Relaxed structures from a DFT study of F at the Σ9 (114)[1-10] symmetric tilt grain boundary in fcc Ir

They can include metastable forms and reference structures, such as a clean host or a free molecule. Learned potentials proposed many of the starting structures, and made any amorphous part.

A periodic cell (1 F and 199 Ir atoms), relaxed in r2SCAN with the first 36 atoms held:
200
Lattice="10.8752 0 0 5.4376 11.5349 0 0 0 23.2829" pbc="T T T"
Ir 4.758 9.458 0.509
Ir 7.477 9.458 0.509
Ir 10.196 9.458 0.509
Ir 12.914 9.458 0.509
Ir 3.399 4.571 0.567
Ir 6.117 4.571 0.567
Ir 8.836 4.571 0.567
Ir 11.555 4.571 0.567
Ir 0.68 0.226 0.78
Ir 3.399 0.226 0.78
Ir 6.117 0.226 0.78
Ir 8.836 0.226 0.78
Ir 6.117 7.232 1.702
Ir 8.836 7.232 1.702
Ir 11.555 7.232 1.702
Ir 14.274 7.232 1.702
Ir 2.039 2.496 1.785
Ir 4.758 2.496 1.785
Ir 7.477 2.496 1.785
Ir 10.196 2.496 1.785
Ir 4.758 4.405 21.476
Ir 7.477 4.405 21.476
Ir 10.196 4.405 21.476
Ir 12.914 4.405 21.476
Ir 6.117 8.802 21.663
Ir 8.836 8.802 21.663
Ir 11.555 8.802 21.663
Ir 14.274 8.802 21.663
Ir 2.039 1.825 22.407
Ir 4.758 1.825 22.407
Ir 7.477 1.825 22.407
Ir 10.196 1.825 22.407
Ir 4.758 6.691 22.827
Ir 7.477 6.691 22.827
Ir 10.196 6.691 22.827
Ir 12.914 6.691 22.827
Ir 6.118 9.7 2.722
Ir 8.838 9.695 2.719
Ir 11.556 9.693 2.72
Ir 14.274 9.694 2.72
Ir 4.757 5.2 2.889
Ir 7.479 5.199 2.888
Ir 10.198 5.188 2.884
Ir 12.914 5.188 2.885
Ir 0.678 0.731 3.378
Ir 3.394 0.714 3.384
Ir 6.117 0.714 3.383
Ir 8.839 0.714 3.384
Ir 4.759 7.773 3.96
Ir 7.476 7.773 3.959
Ir 10.2 7.765 3.959
Ir 12.911 7.765 3.96
Ir 3.401 3.274 4.178
Ir 6.118 3.271 4.162
Ir 8.834 3.275 4.179
Ir 11.556 3.277 4.199
Ir 7.485 10.363 4.896
Ir 10.198 10.385 4.886
Ir 12.914 10.385 4.885
Ir 15.627 10.363 4.896
Ir 3.394 5.842 5.211
Ir 6.118 5.844 5.203
Ir 8.841 5.843 5.21
Ir 11.555 5.836 5.24
Ir 2.032 1.371 5.616
Ir 4.758 1.375 5.609
Ir 7.48 1.375 5.609
Ir 10.206 1.371 5.617
Ir 8.849 8.438 6.216
Ir 11.556 8.441 6.217
Ir 14.263 8.438 6.217
Ir 6.119 8.461 6.214
Ir 4.761 3.898 6.443
Ir 7.473 3.898 6.444
Ir 2.021 3.901 6.485
Ir 10.214 3.901 6.485
Ir 6.119 10.978 7.141
Ir 8.835 10.988 7.129
Ir 11.556 10.977 7.133
Ir 14.278 10.988 7.129
Ir 4.763 6.531 7.494
Ir 7.474 6.531 7.495
Ir 10.165 6.521 7.47
Ir 12.947 6.522 7.469
Ir 3.38 1.982 7.888
Ir 6.118 1.963 7.887
Ir 8.856 1.982 7.888
Ir 11.556 1.981 7.897
Ir 4.759 9.047 8.518
Ir 7.477 9.047 8.518
Ir 10.194 9.063 8.509
Ir 12.917 9.063 8.509
Ir 3.426 4.569 8.618
Ir 6.117 4.587 8.627
Ir 8.81 4.568 8.618
F 11.557 5.198 9.136
Ir 2.038 0.106 9.433
Ir 4.755 0.12 9.417
Ir 7.485 0.12 9.417
Ir 10.202 0.105 9.433
Ir 3.376 7.133 9.834
Ir 6.119 7.141 9.847
Ir 8.861 7.133 9.834
Ir 2.045 2.749 9.998
Ir 4.757 2.725 10.012
Ir 7.479 2.725 10.011
Ir 10.191 2.748 9.999
Ir 11.556 7.313 9.951
Ir 6.12 9.724 10.759
Ir 8.836 9.725 10.761
Ir 14.278 9.725 10.761
Ir 11.557 9.767 10.758
Ir 11.555 4.734 11.159
Ir 3.386 4.827 11.161
Ir 6.118 4.835 11.178
Ir 8.85 4.827 11.161
Ir 3.397 2.084 12.14
Ir 8.837 2.083 12.141
Ir 11.555 2.108 12.132
Ir 6.118 2.114 12.15
Ir 4.758 6.937 12.21
Ir 7.477 6.938 12.211
Ir 10.192 6.929 12.232
Ir 12.919 6.929 12.231
Ir 7.476 11.321 12.413
Ir 10.195 11.318 12.42
Ir 12.919 11.316 12.421
Ir 15.639 11.321 12.414
Ir 2.035 4.309 13.335
Ir 4.757 4.307 13.339
Ir 7.48 4.306 13.339
Ir 10.201 4.309 13.335
Ir 6.118 9.039 13.416
Ir 8.837 9.024 13.424
Ir 11.555 9.038 13.389
Ir 14.274 9.024 13.423
Ir 4.751 1.835 14.349
Ir 2.036 1.831 14.354
Ir 7.483 1.834 14.35
Ir 10.197 1.831 14.354
Ir 3.398 6.34 14.532
Ir 6.118 6.345 14.526
Ir 8.837 6.339 14.532
Ir 11.556 6.345 14.53
Ir 7.479 10.807 15.018
Ir 10.197 10.812 15.022
Ir 12.914 10.812 15.022
Ir 15.633 10.807 15.018
Ir 3.396 3.761 15.595
Ir 6.117 3.759 15.595
Ir 8.838 3.761 15.595
Ir 11.555 3.759 15.598
Ir 4.759 8.26 15.82
Ir 7.476 8.261 15.819
Ir 10.195 8.263 15.82
Ir 12.915 8.263 15.821
Ir 0.679 1.152 16.525
Ir 3.398 1.153 16.525
Ir 6.117 1.153 16.523
Ir 8.836 1.153 16.525
Ir 4.76 5.685 16.847
Ir 7.476 5.685 16.847
Ir 10.196 5.688 16.846
Ir 12.914 5.688 16.846
Ir 6.118 10.164 17.26
Ir 8.837 10.164 17.26
Ir 11.555 10.164 17.26
Ir 14.274 10.165 17.261
Ir 2.04 3.09 17.848
Ir 4.759 3.089 17.85
Ir 7.476 3.089 17.85
Ir 10.195 3.09 17.848
Ir 6.117 7.636 18.098
Ir 8.835 7.636 18.098
Ir 11.555 7.636 18.099
Ir 14.274 7.635 18.098
Ir 2.038 0.561 18.776
Ir 4.757 0.56 18.775
Ir 7.477 0.56 18.776
Ir 10.196 0.561 18.776
Ir 3.399 5.009 19.133
Ir 6.117 5.011 19.132
Ir 8.835 5.009 19.134
Ir 11.555 5.011 19.131
Ir 4.758 9.577 19.543
Ir 7.476 9.577 19.543
Ir 10.196 9.576 19.543
Ir 12.914 9.577 19.543
Ir 3.397 2.487 20.159
Ir 6.116 2.487 20.157
Ir 8.836 2.487 20.159
Ir 11.554 2.488 20.157
Ir 4.757 6.955 20.276
Ir 7.476 6.955 20.276
Ir 10.194 6.953 20.277
Ir 12.914 6.953 20.277
Ir 6.117 11.438 21.078
Ir 8.836 11.436 21.078
Ir 11.555 11.436 21.079
Ir 14.273 11.436 21.078

A periodic cell (1 F and 199 Ir atoms), relaxed in r2SCAN with the first 36 atoms held:
200
Lattice="10.8752 0 0 5.4376 11.5349 0 0 0 23.2829" pbc="T T T"
Ir 4.758 9.458 0.509
Ir 7.477 9.458 0.509
Ir 10.196 9.458 0.509
Ir 12.914 9.458 0.509
Ir 3.399 4.571 0.567
Ir 6.117 4.571 0.567
Ir 8.836 4.571 0.567
Ir 11.555 4.571 0.567
Ir 0.68 0.226 0.78
Ir 3.399 0.226 0.78
Ir 6.117 0.226 0.78
Ir 8.836 0.226 0.78
Ir 6.117 7.232 1.702
Ir 8.836 7.232 1.702
Ir 11.555 7.232 1.702
Ir 14.274 7.232 1.702
Ir 2.039 2.496 1.785
Ir 4.758 2.496 1.785
Ir 7.477 2.496 1.785
Ir 10.196 2.496 1.785
Ir 4.758 4.405 21.476
Ir 7.477 4.405 21.476
Ir 10.196 4.405 21.476
Ir 12.914 4.405 21.476
Ir 6.117 8.802 21.663
Ir 8.836 8.802 21.663
Ir 11.555 8.802 21.663
Ir 14.274 8.802 21.663
Ir 2.039 1.825 22.407
Ir 4.758 1.825 22.407
Ir 7.477 1.825 22.407
Ir 10.196 1.825 22.407
Ir 4.758 6.691 22.827
Ir 7.477 6.691 22.827
Ir 10.196 6.691 22.827
Ir 12.914 6.691 22.827
Ir 6.118 9.694 2.723
Ir 8.837 9.695 2.722
Ir 11.556 9.695 2.721
Ir 14.274 9.695 2.723
Ir 4.759 5.188 2.885
Ir 7.477 5.188 2.885
Ir 10.196 5.188 2.885
Ir 12.916 5.188 2.885
Ir 0.679 0.718 3.385
Ir 3.393 0.719 3.392
Ir 6.117 0.719 3.386
Ir 8.841 0.719 3.391
Ir 4.758 7.767 3.962
Ir 7.478 7.766 3.963
Ir 10.197 7.768 3.962
Ir 12.915 7.768 3.962
Ir 3.399 3.273 4.184
Ir 6.119 3.272 4.188
Ir 8.837 3.273 4.184
Ir 11.556 3.27 4.185
Ir 7.477 10.378 4.892
Ir 10.197 10.38 4.89
Ir 12.914 10.38 4.89
Ir 15.635 10.378 4.892
Ir 3.398 5.841 5.212
Ir 6.118 5.843 5.211
Ir 8.838 5.84 5.211
Ir 11.555 5.84 5.209
Ir 2.038 1.369 5.63
Ir 4.757 1.37 5.63
Ir 7.482 1.37 5.63
Ir 10.2 1.369 5.63
Ir 6.118 8.444 6.208
Ir 8.839 8.44 6.214
Ir 11.556 8.439 6.213
Ir 14.273 8.44 6.214
Ir 2.033 3.893 6.466
Ir 4.755 3.899 6.465
Ir 7.48 3.899 6.465
Ir 10.201 3.893 6.467
Ir 6.119 10.977 7.141
Ir 8.842 10.974 7.132
Ir 11.556 10.973 7.138
Ir 14.272 10.974 7.132
Ir 4.758 6.521 7.502
Ir 7.479 6.521 7.502
Ir 10.195 6.514 7.496
Ir 12.917 6.514 7.496
Ir 3.392 1.957 7.906
Ir 6.118 1.956 7.903
Ir 8.844 1.958 7.905
Ir 11.556 1.956 7.953
Ir 10.197 9.048 8.517
Ir 12.915 9.048 8.517
Ir 4.76 9.051 8.52
Ir 7.476 9.051 8.519
Ir 6.118 4.58 8.641
Ir 3.384 4.556 8.652
Ir 8.852 4.556 8.653
Ir 11.555 4.571 8.659
Ir 2.054 0.085 9.427
Ir 4.763 0.093 9.44
Ir 7.478 0.093 9.44
Ir 10.186 0.084 9.425
Ir 3.404 7.139 9.834
Ir 6.118 7.149 9.842
Ir 8.833 7.139 9.833
Ir 11.556 7.15 9.827
Ir 4.767 2.737 10.021
Ir 7.47 2.736 10.02
Ir 2.101 2.737 10.076
Ir 10.136 2.736 10.077
Ir 6.12 9.74 10.786
Ir 8.839 9.706 10.771
Ir 11.558 9.703 10.777
Ir 14.276 9.706 10.771
Ir 3.4 4.866 11.196
Ir 6.118 4.868 11.188
Ir 8.837 4.867 11.196
Ir 11.556 4.898 11.183
F 11.556 1.908 11.448
Ir 6.118 2.055 12.15
Ir 3.478 2.067 12.16
Ir 8.757 2.072 12.162
Ir 4.762 6.978 12.213
Ir 7.474 6.976 12.214
Ir 10.194 6.986 12.206
Ir 12.917 6.983 12.207
Ir 10.196 11.296 12.417
Ir 12.92 11.296 12.418
Ir 7.492 11.255 12.482
Ir 15.623 11.256 12.483
Ir 2.031 4.308 13.319
Ir 4.756 4.299 13.343
Ir 7.481 4.3 13.344
Ir 10.207 4.307 13.318
Ir 8.834 9.046 13.444
Ir 14.278 9.047 13.444
Ir 6.119 9.026 13.451
Ir 11.556 9.014 13.464
Ir 2.008 1.829 14.273
Ir 10.226 1.829 14.273
Ir 4.764 1.846 14.375
Ir 7.47 1.846 14.375
Ir 6.118 6.339 14.527
Ir 11.556 6.341 14.522
Ir 3.402 6.357 14.523
Ir 8.835 6.357 14.523
Ir 7.476 10.828 15.043
Ir 10.2 10.823 15.03
Ir 12.912 10.823 15.03
Ir 15.637 10.828 15.043
Ir 11.555 3.742 15.555
Ir 3.389 3.759 15.583
Ir 6.117 3.768 15.602
Ir 8.846 3.759 15.584
Ir 4.754 8.26 15.823
Ir 7.481 8.26 15.823
Ir 10.198 8.264 15.821
Ir 12.912 8.265 15.821
Ir 0.679 1.164 16.506
Ir 3.383 1.167 16.506
Ir 6.118 1.153 16.539
Ir 8.851 1.168 16.508
Ir 4.754 5.689 16.841
Ir 7.482 5.689 16.841
Ir 10.199 5.686 16.837
Ir 12.912 5.687 16.837
Ir 6.118 10.168 17.266
Ir 8.834 10.171 17.265
Ir 11.556 10.165 17.266
Ir 14.277 10.171 17.264
Ir 2.037 3.095 17.84
Ir 4.756 3.096 17.847
Ir 7.479 3.096 17.848
Ir 10.199 3.095 17.84
Ir 6.117 7.634 18.097
Ir 8.839 7.637 18.101
Ir 11.555 7.636 18.099
Ir 14.271 7.637 18.101
Ir 2.033 0.564 18.771
Ir 4.745 0.565 18.758
Ir 7.489 0.565 18.759
Ir 10.201 0.564 18.771
Ir 3.397 5.015 19.127
Ir 6.117 5.016 19.128
Ir 8.839 5.015 19.127
Ir 11.555 5.013 19.125
Ir 4.756 9.575 19.542
Ir 7.479 9.575 19.543
Ir 10.196 9.582 19.546
Ir 12.914 9.582 19.546
Ir 3.396 2.491 20.156
Ir 6.116 2.489 20.155
Ir 8.837 2.49 20.156
Ir 11.554 2.489 20.156
Ir 4.757 6.953 20.279
Ir 7.476 6.953 20.279
Ir 10.196 6.954 20.278
Ir 12.912 6.954 20.278
Ir 6.117 11.438 21.083
Ir 8.834 11.44 21.071
Ir 11.555 11.439 21.072
Ir 14.276 11.439 21.07

A periodic cell (1 F and 199 Ir atoms), relaxed in r2SCAN with the first 36 atoms held:
200
Lattice="10.8752 0 0 5.4376 11.5349 0 0 0 23.2829" pbc="T T T"
Ir 4.758 9.458 0.509
Ir 7.477 9.458 0.509
Ir 10.196 9.458 0.509
Ir 12.914 9.458 0.509
Ir 3.399 4.571 0.567
Ir 6.117 4.571 0.567
Ir 8.836 4.571 0.567
Ir 11.555 4.571 0.567
Ir 0.68 0.226 0.78
Ir 3.399 0.226 0.78
Ir 6.117 0.226 0.78
Ir 8.836 0.226 0.78
Ir 6.117 7.232 1.702
Ir 8.836 7.232 1.702
Ir 11.555 7.232 1.702
Ir 14.274 7.232 1.702
Ir 2.039 2.496 1.785
Ir 4.758 2.496 1.785
Ir 7.477 2.496 1.785
Ir 10.196 2.496 1.785
Ir 4.758 4.405 21.476
Ir 7.477 4.405 21.476
Ir 10.196 4.405 21.476
Ir 12.914 4.405 21.476
Ir 6.117 8.802 21.663
Ir 8.836 8.802 21.663
Ir 11.555 8.802 21.663
Ir 14.274 8.802 21.663
Ir 2.039 1.825 22.407
Ir 4.758 1.825 22.407
Ir 7.477 1.825 22.407
Ir 10.196 1.825 22.407
Ir 4.758 6.691 22.827
Ir 7.477 6.691 22.827
Ir 10.196 6.691 22.827
Ir 12.914 6.691 22.827
Ir 6.118 9.696 2.732
Ir 8.836 9.699 2.727
Ir 11.556 9.696 2.727
Ir 14.276 9.699 2.727
Ir 4.763 5.192 2.878
Ir 7.474 5.191 2.878
Ir 10.197 5.195 2.878
Ir 12.914 5.195 2.878
Ir 0.678 0.71 3.395
Ir 3.389 0.717 3.396
Ir 6.117 0.707 3.371
Ir 8.844 0.717 3.396
Ir 4.755 7.762 3.966
Ir 7.48 7.762 3.966
Ir 10.195 7.771 3.961
Ir 12.916 7.772 3.961
Ir 3.409 3.285 4.152
Ir 6.119 3.265 4.167
Ir 8.828 3.285 4.152
Ir 11.556 3.274 4.193
Ir 7.467 10.39 4.916
Ir 10.193 10.365 4.905
Ir 12.918 10.364 4.906
Ir 15.644 10.39 4.915
Ir 3.406 5.841 5.195
Ir 6.118 5.844 5.209
Ir 8.83 5.842 5.194
Ir 11.556 5.842 5.202
Ir 2.134 1.414 5.566
Ir 4.784 1.361 5.605
Ir 7.454 1.361 5.604
Ir 10.103 1.414 5.567
Ir 8.837 8.439 6.216
Ir 11.556 8.431 6.216
Ir 14.275 8.44 6.216
Ir 6.118 8.45 6.231
Ir 10.184 3.909 6.449
Ir 2.049 3.908 6.45
Ir 4.753 3.889 6.452
Ir 7.48 3.889 6.452
Ir 8.817 10.97 7.167
Ir 11.556 10.953 7.155
Ir 14.296 10.971 7.167
F 11.554 1.485 7.289
Ir 6.119 10.873 7.272
Ir 4.755 6.498 7.489
Ir 7.482 6.498 7.488
Ir 10.2 6.501 7.484
Ir 12.913 6.501 7.484
Ir 3.441 1.944 7.897
Ir 6.119 1.94 7.892
Ir 8.794 1.945 7.897
Ir 4.74 8.999 8.545
Ir 7.495 8.998 8.545
Ir 10.203 9.024 8.527
Ir 12.908 9.024 8.527
Ir 3.382 4.541 8.627
Ir 8.853 4.541 8.627
Ir 11.555 4.506 8.595
Ir 6.117 4.557 8.63
Ir 2.058 0.041 9.537
Ir 10.181 0.041 9.539
Ir 4.755 0.078 9.463
Ir 7.484 0.078 9.463
Ir 3.388 7.086 9.823
Ir 6.118 7.086 9.832
Ir 8.849 7.086 9.824
Ir 11.556 7.092 9.826
Ir 2.011 2.657 9.943
Ir 10.225 2.659 9.943
Ir 4.758 2.712 10.018
Ir 7.477 2.713 10.019
Ir 8.846 9.649 10.789
Ir 14.269 9.648 10.789
Ir 6.12 9.655 10.793
Ir 11.557 9.655 10.78
Ir 3.393 4.808 11.174
Ir 6.118 4.813 11.176
Ir 8.843 4.808 11.174
Ir 11.556 4.787 11.153
Ir 3.389 2.094 12.138
Ir 6.117 2.064 12.147
Ir 8.846 2.089 12.137
Ir 11.555 2.07 12.115
Ir 4.753 6.923 12.203
Ir 7.483 6.926 12.202
Ir 10.197 6.946 12.196
Ir 12.914 6.945 12.196
Ir 7.483 11.297 12.409
Ir 10.199 11.294 12.403
Ir 12.915 11.293 12.403
Ir 15.631 11.296 12.41
Ir 2.035 4.283 13.334
Ir 4.757 4.286 13.339
Ir 7.48 4.286 13.339
Ir 10.202 4.283 13.334
Ir 6.118 9.018 13.436
Ir 8.837 9.011 13.449
Ir 11.556 9.022 13.437
Ir 14.274 9.013 13.447
Ir 2.034 1.814 14.346
Ir 4.749 1.817 14.345
Ir 7.486 1.817 14.345
Ir 10.2 1.814 14.346
Ir 3.396 6.33 14.518
Ir 6.118 6.334 14.518
Ir 8.841 6.33 14.518
Ir 11.556 6.332 14.514
Ir 7.478 10.801 15.029
Ir 10.196 10.805 15.023
Ir 12.916 10.804 15.023
Ir 15.633 10.801 15.03
Ir 3.397 3.748 15.594
Ir 6.117 3.743 15.592
Ir 8.838 3.748 15.594
Ir 11.555 3.747 15.593
Ir 4.758 8.249 15.82
Ir 7.477 8.249 15.82
Ir 10.196 8.25 15.82
Ir 12.915 8.25 15.82
Ir 0.68 1.144 16.528
Ir 3.397 1.143 16.525
Ir 6.117 1.145 16.523
Ir 8.838 1.143 16.524
Ir 4.758 5.676 16.838
Ir 7.477 5.676 16.838
Ir 10.197 5.678 16.839
Ir 12.914 5.678 16.839
Ir 6.118 10.154 17.265
Ir 8.838 10.154 17.263
Ir 11.556 10.156 17.26
Ir 14.274 10.154 17.263
Ir 2.039 3.084 17.848
Ir 4.758 3.083 17.846
Ir 7.477 3.083 17.847
Ir 10.196 3.084 17.848
Ir 6.117 7.624 18.099
Ir 8.836 7.626 18.099
Ir 11.555 7.626 18.099
Ir 14.274 7.626 18.099
Ir 2.038 0.555 18.776
Ir 4.757 0.557 18.775
Ir 7.478 0.556 18.775
Ir 10.197 0.556 18.776
Ir 3.398 5.008 19.127
Ir 6.118 5.007 19.127
Ir 8.837 5.008 19.126
Ir 11.555 5.007 19.128
Ir 4.758 9.57 19.541
Ir 7.477 9.57 19.541
Ir 10.196 9.57 19.54
Ir 12.914 9.57 19.54
Ir 3.398 2.486 20.16
Ir 6.116 2.485 20.157
Ir 8.835 2.485 20.159
Ir 11.554 2.485 20.16
Ir 4.757 6.948 20.278
Ir 7.476 6.948 20.279
Ir 10.195 6.949 20.278
Ir 12.914 6.949 20.278
Ir 6.117 11.433 21.081
Ir 8.837 11.435 21.071
Ir 11.555 11.433 21.077
Ir 14.273 11.435 21.072

A periodic cell (1 F and 200 Ir atoms), relaxed in r2SCAN with the first 36 atoms held:
201
Lattice="10.8752 0 0 5.4376 11.5349 0 0 0 23.2829" pbc="T T T"
Ir 4.758 9.458 0.509
Ir 7.477 9.458 0.509
Ir 10.196 9.458 0.509
Ir 12.914 9.458 0.509
Ir 3.399 4.571 0.567
Ir 6.117 4.571 0.567
Ir 8.836 4.571 0.567
Ir 11.555 4.571 0.567
Ir 0.68 0.226 0.78
Ir 3.399 0.226 0.78
Ir 6.117 0.226 0.78
Ir 8.836 0.226 0.78
Ir 6.117 7.232 1.702
Ir 8.836 7.232 1.702
Ir 11.555 7.232 1.702
Ir 14.274 7.232 1.702
Ir 2.039 2.496 1.785
Ir 4.758 2.496 1.785
Ir 7.477 2.496 1.785
Ir 10.196 2.496 1.785
Ir 4.758 4.405 21.476
Ir 7.477 4.405 21.476
Ir 10.196 4.405 21.476
Ir 12.914 4.405 21.476
Ir 6.117 8.802 21.663
Ir 8.836 8.802 21.663
Ir 11.555 8.802 21.663
Ir 14.274 8.802 21.663
Ir 2.039 1.825 22.407
Ir 4.758 1.825 22.407
Ir 7.477 1.825 22.407
Ir 10.196 1.825 22.407
Ir 4.758 6.691 22.827
Ir 7.477 6.691 22.827
Ir 10.196 6.691 22.827
Ir 12.914 6.691 22.827
Ir 6.118 9.694 2.715
Ir 8.836 9.694 2.715
Ir 11.561 9.694 2.71
Ir 14.269 9.694 2.71
Ir 4.759 5.19 2.879
Ir 7.477 5.19 2.877
Ir 10.195 5.19 2.879
Ir 12.915 5.189 2.877
Ir 0.679 0.721 3.377
Ir 3.398 0.721 3.377
Ir 6.116 0.719 3.381
Ir 8.836 0.719 3.381
Ir 4.758 7.769 3.957
Ir 7.477 7.766 3.953
Ir 10.196 7.769 3.957
Ir 12.915 7.768 3.956
Ir 3.399 3.274 4.175
Ir 6.118 3.272 4.176
Ir 8.838 3.272 4.177
Ir 11.556 3.274 4.175
Ir 7.477 10.391 4.869
Ir 10.205 10.382 4.862
Ir 12.915 10.381 4.878
Ir 15.625 10.381 4.862
Ir 3.399 5.843 5.199
Ir 6.119 5.841 5.199
Ir 8.836 5.84 5.199
Ir 11.556 5.843 5.199
Ir 2.041 1.379 5.61
Ir 4.76 1.367 5.615
Ir 7.478 1.367 5.61
Ir 10.196 1.367 5.615
Ir 6.119 8.452 6.191
Ir 8.836 8.452 6.191
Ir 11.557 8.451 6.2
Ir 14.274 8.45 6.199
Ir 2.039 3.9 6.453
Ir 4.759 3.895 6.451
Ir 7.476 3.886 6.454
Ir 10.194 3.895 6.452
Ir 6.106 10.975 7.096
Ir 8.85 10.975 7.095
Ir 11.556 10.972 7.123
Ir 14.275 10.972 7.121
Ir 4.762 6.537 7.476
Ir 7.478 6.521 7.475
Ir 10.193 6.536 7.476
Ir 12.915 6.546 7.48
Ir 6.12 1.946 7.899
Ir 8.835 1.945 7.899
Ir 3.399 1.961 7.897
Ir 11.556 1.961 7.896
Ir 7.477 9.008 8.487
Ir 4.758 9.056 8.511
Ir 10.196 9.056 8.511
Ir 12.915 9.065 8.514
Ir 3.409 4.62 8.618
Ir 6.116 4.583 8.625
Ir 8.837 4.583 8.626
Ir 11.544 4.62 8.618
Ir 7.478 11.505 9.227
Ir 4.755 0.09 9.444
Ir 7.48 0.096 9.439
Ir 10.203 0.089 9.445
Ir 6.116 7.118 9.815
Ir 8.838 7.118 9.815
Ir 3.4 7.157 9.823
Ir 11.554 7.158 9.824
Ir 4.752 2.748 10
Ir 7.477 2.744 10.01
Ir 10.203 2.747 10
Ir 2.038 2.885 9.988
Ir 6.115 9.655 10.796
Ir 8.842 9.655 10.797
Ir 11.551 9.724 10.778
Ir 14.282 9.724 10.78
F 2.045 0.793 11.091
Ir 3.413 4.905 11.184
Ir 6.129 4.852 11.181
Ir 8.826 4.853 11.181
Ir 11.541 4.905 11.184
Ir 6.127 2.087 12.147
Ir 8.827 2.085 12.147
Ir 3.496 2.42 12.215
Ir 11.458 2.42 12.215
Ir 4.767 6.986 12.211
Ir 7.478 6.977 12.196
Ir 10.188 6.986 12.212
Ir 12.915 6.985 12.207
Ir 12.917 11.322 12.409
Ir 10.158 11.357 12.406
Ir 15.678 11.357 12.407
Ir 7.479 10.99 12.65
Ir 7.478 4.314 13.356
Ir 4.769 4.373 13.373
Ir 10.186 4.374 13.374
Ir 12.915 4.358 13.367
Ir 6.09 8.943 13.531
Ir 8.864 8.941 13.534
Ir 11.562 9.043 13.459
Ir 14.268 9.038 13.464
Ir 2.039 1.771 14.283
Ir 4.759 1.817 14.35
Ir 7.477 1.836 14.362
Ir 10.193 1.817 14.35
Ir 3.402 6.385 14.54
Ir 6.122 6.359 14.545
Ir 8.832 6.358 14.546
Ir 11.553 6.385 14.539
Ir 10.201 10.824 15.033
Ir 12.915 10.822 15.026
Ir 15.63 10.824 15.034
Ir 7.477 10.836 15.145
Ir 3.393 3.754 15.603
Ir 6.119 3.76 15.611
Ir 8.834 3.76 15.611
Ir 11.56 3.754 15.603
Ir 4.758 8.281 15.849
Ir 10.196 8.28 15.85
Ir 12.914 8.273 15.84
Ir 7.477 8.284 15.876
Ir 0.678 1.169 16.538
Ir 3.399 1.169 16.538
Ir 6.122 1.161 16.54
Ir 8.832 1.161 16.541
Ir 12.915 5.691 16.846
Ir 4.754 5.685 16.85
Ir 7.477 5.691 16.852
Ir 10.2 5.686 16.85
Ir 6.105 10.176 17.302
Ir 8.848 10.176 17.302
Ir 11.557 10.173 17.279
Ir 14.273 10.173 17.279
Ir 2.039 3.096 17.855
Ir 4.757 3.094 17.854
Ir 7.476 3.092 17.855
Ir 10.196 3.094 17.855
Ir 6.112 7.634 18.114
Ir 8.841 7.634 18.114
Ir 11.557 7.637 18.111
Ir 14.271 7.637 18.11
Ir 2.039 0.569 18.791
Ir 4.757 0.565 18.784
Ir 7.477 0.565 18.792
Ir 10.197 0.565 18.784
Ir 3.398 5.016 19.131
Ir 6.119 5.017 19.137
Ir 8.834 5.017 19.137
Ir 11.555 5.016 19.131
Ir 12.915 9.579 19.549
Ir 4.752 9.58 19.558
Ir 7.477 9.582 19.554
Ir 10.202 9.579 19.558
Ir 3.397 2.492 20.164
Ir 6.115 2.493 20.165
Ir 8.836 2.493 20.165
Ir 11.554 2.491 20.164
Ir 12.914 6.948 20.289
Ir 4.754 6.951 20.286
Ir 7.476 6.956 20.285
Ir 10.198 6.951 20.286
Ir 6.117 11.438 21.092
Ir 8.836 11.438 21.092
Ir 11.554 11.439 21.083
Ir 14.274 11.439 21.083
